Relaxed structures: Fe3GaN

Biaxial strain was applied to Fe3GaN in the (001) plane. Positive strain is tensile. Indices refer to the conventional cell of the ordered crystal (Cmcm). The atoms and the rest of the lattice relaxed, so that the only stress is the imposed one.

Fe3GaN (Cmcm), spin-polarized, relaxed in r2SCAN:
{"group": "Cmcm", "cell": {"a": 2.814, "b": 10.04, "c": 7.684}, "sites": [["Fe", "4c", 0, 0.0177, 0.75], ["Fe", "8f", 0, 0.3694, 0.5383], ["Ga", "4c", 0, 0.2614, 0.25], ["N", "4a", 0, 0, 0]]}

Fe3GaN (Cmcm), +0.5% biaxial strain in the (001) plane, spin-polarized, relaxed in r2SCAN:
{"group": "Cmcm", "cell": {"a": 2.828, "b": 10.088, "c": 7.666}, "sites": [["Fe", "4c", 0, 0.0185, 0.75], ["Fe", "8f", 0, 0.3701, 0.5393], ["Ga", "4c", 0, 0.2615, 0.25], ["N", "4a", 0, 0, 0]]}

Fe3GaN (Cmcm), +0.5% biaxial strain in the (001) plane, spin-polarized, relaxed in PBEsol:
{"group": "Cmcm", "cell": {"a": 2.745, "b": 9.841, "c": 7.624}, "sites": [["Fe", "4c", 0, 0.0181, 0.75], ["Fe", "8f", 0, 0.3719, 0.5228], ["Ga", "4c", 0, 0.2495, 0.25], ["N", "4a", 0, 0, 0]]}

Fe3GaN (Cmcm), +0.5% biaxial strain in the (001) plane, spin-polarized, relaxed in HSE06 (doubtful):
{"group": "Cmcm", "cell": {"a": 2.998, "b": 10.473, "c": 7.824}, "sites": [["Fe", "4c", 0, 0.0312, 0.75], ["Fe", "8f", 0, 0.3656, 0.5379], ["Ga", "4c", 0, 0.2565, 0.25], ["N", "4a", 0, 0, 0]]}

Fe3GaN (Cmcm), +1% biaxial strain in the (001) plane, spin-polarized, relaxed in r2SCAN:
{"group": "Cmcm", "cell": {"a": 2.842, "b": 10.138, "c": 7.641}, "sites": [["Fe", "4c", 0, 0.0195, 0.75], ["Fe", "8f", 0, 0.3708, 0.5405], ["Ga", "4c", 0, 0.2616, 0.25], ["N", "4a", 0, 0, 0]]}

Fe3GaN (Cmcm), +1% biaxial strain in the (001) plane, spin-polarized, relaxed in PBEsol:
{"group": "Cmcm", "cell": {"a": 2.759, "b": 9.89, "c": 7.592}, "sites": [["Fe", "4c", 0, 0.0187, 0.75], ["Fe", "8f", 0, 0.3725, 0.5232], ["Ga", "4c", 0, 0.2495, 0.25], ["N", "4a", 0, 0, 0]]}

Fe3GaN (Cmcm), +1% biaxial strain in the (001) plane, spin-polarized, relaxed in HSE06 (doubtful):
{"group": "Cmcm", "cell": {"a": 3.013, "b": 10.525, "c": 7.798}, "sites": [["Fe", "4c", 0, 0.031, 0.75], ["Fe", "8f", 0, 0.3664, 0.5392], ["Ga", "4c", 0, 0.257, 0.25], ["N", "4a", 0, 0, 0]]}

Fe3GaN (Cmcm), +1.5% biaxial strain in the (001) plane, spin-polarized, relaxed in r2SCAN:
{"group": "Cmcm", "cell": {"a": 2.856, "b": 10.188, "c": 7.618}, "sites": [["Fe", "4c", 0, 0.0203, 0.75], ["Fe", "8f", 0, 0.3715, 0.5416], ["Ga", "4c", 0, 0.2617, 0.25], ["N", "4a", 0, 0, 0]]}

Fe3GaN (Cmcm), +1.5% biaxial strain in the (001) plane, spin-polarized, relaxed in PBEsol:
{"group": "Cmcm", "cell": {"a": 2.772, "b": 9.939, "c": 7.559}, "sites": [["Fe", "4c", 0, 0.0195, 0.75], ["Fe", "8f", 0, 0.3731, 0.5239], ["Ga", "4c", 0, 0.2497, 0.25], ["N", "4a", 0, 0, 0]]}

Fe3GaN (Cmcm), +1.5% biaxial strain in the (001) plane, spin-polarized, relaxed in HSE06 (doubtful):
{"group": "Cmcm", "cell": {"a": 3.028, "b": 10.577, "c": 7.77}, "sites": [["Fe", "4c", 0, 0.0309, 0.75], ["Fe", "8f", 0, 0.367, 0.5405], ["Ga", "4c", 0, 0.2577, 0.25], ["N", "4a", 0, 0, 0]]}

Fe3GaN (Cmcm), +1.5% biaxial strain in the (001) plane, other dimensions held, spin-polarized, relaxed in r2SCAN:
{"group": "Cmcm", "cell": {"a": 2.856, "b": 10.188, "c": 7.683}, "sites": [["Fe", "4c", 0, 0.0195, 0.75], ["Fe", "8f", 0, 0.3711, 0.5409], ["Ga", "4c", 0, 0.2616, 0.25], ["N", "4a", 0, 0, 0]]}

Fe3GaN (Cmcm), +1.5% biaxial strain in the (001) plane, other dimensions held, spin-polarized, relaxed in PBEsol:
{"group": "Cmcm", "cell": {"a": 2.772, "b": 9.939, "c": 7.655}, "sites": [["Fe", "4c", 0, 0.0177, 0.75], ["Fe", "8f", 0, 0.373, 0.5225], ["Ga", "4c", 0, 0.2493, 0.25], ["N", "4a", 0, 0, 0]]}

Fe3GaN (Cmcm), +1.5% biaxial strain in the (001) plane, other dimensions held, spin-polarized, relaxed in HSE06 (doubtful):
{"group": "Cmcm", "cell": {"a": 3.028, "b": 10.577, "c": 7.872}, "sites": [["Fe", "4c", 0, 0.0307, 0.75], ["Fe", "8f", 0, 0.3666, 0.5379], ["Ga", "4c", 0, 0.2559, 0.25], ["N", "4a", 0, 0, 0]]}
